Relaxed point defects in Ba2LuNbO6 (Fm-3m)

Each is one defect in a periodic cell, named by the atoms that it adds and removes. Nearby atoms may have rearranged, and its site needn't be the most stable one. Unless it was free, the lattice is the bulk crystal's, which may come from another functional.

One O vacancy (Ba12Lu6Nb6O35, net moment 1 μB), relaxed in LDA:
59
Lattice="8.2643 4.1321 -4.1321 4.1321 -8.2643 -4.1321 -16.5285 20.6606 4.1321" pbc="T T T"
O 8.406 0.003 -6.284
Ba 6.166 2.025 -6.247
O 8.156 -4.131 -6.115
O 6.121 0.152 -4.217
O 1.976 4.24 -4.24
Lu 0.015 8.258 -4.155
O 4.17 -6.325 -4.135
Lu 4.147 -4.139 -4.135
O 4.263 -1.977 -4.134
O 2.168 -0.112 -4.069
Nb 4.136 0.004 -4.139
O 4.024 1.983 -4.133
Nb 0.013 4.135 -4.135
Lu 4.111 4.133 -4.133
Nb 8.178 4.115 -4.115
O -0.133 6.107 -4.141
O 4.281 6.28 -4.137
O 0.142 10.416 -4.135
O 6.298 3.995 -3.995
O 2.168 8.132 -3.973
O -1.964 12.237 -4
O 0.108 4.132 -2.159
O -4.001 8.266 -2.155
O -3.854 16.532 -2.192
Ba 2.083 -2.094 -2.118
Ba -2.066 2.081 -2.081
Ba 2.073 2.101 -2.101
Ba -2.047 6.218 -2.058
Ba -6.179 10.322 -2.086
Ba -2.061 10.308 -2.069
O 0.149 12.401 -2.148
O -4.305 4.126 -1.989
Ba 2.071 6.202 -2.044
O -0.083 8.268 -1.992
O -4.265 12.405 -1.975
Ba -6.246 14.416 -2.02
Ba -2.048 14.44 -2.043
Ba -6.231 18.643 -2.025
O 0.038 0.003 -1.939
O -6.275 16.614 -0.152
O -2.144 4.217 -0.141
O -6.276 8.406 -0.085
Nb -4.132 4.126 -0.005
O -4.236 6.107 0.007
Nb -8.264 8.269 0.006
Lu -4.117 8.267 0.007
O -8.437 10.253 0.006
O -4.024 10.423 0
Lu -8.205 12.387 0.01
O -8.213 14.536 -0.007
Nb -8.26 16.536 -0.004
O -8.347 18.52 -0.004
Lu -8.249 20.683 0.007
O -7.986 22.853 -0.004
O -6.134 12.279 0.118
O -10.229 16.465 0.112
O -12.345 20.667 1.992
Ba -10.314 14.514 2.094
O -12.5 16.521 2.157
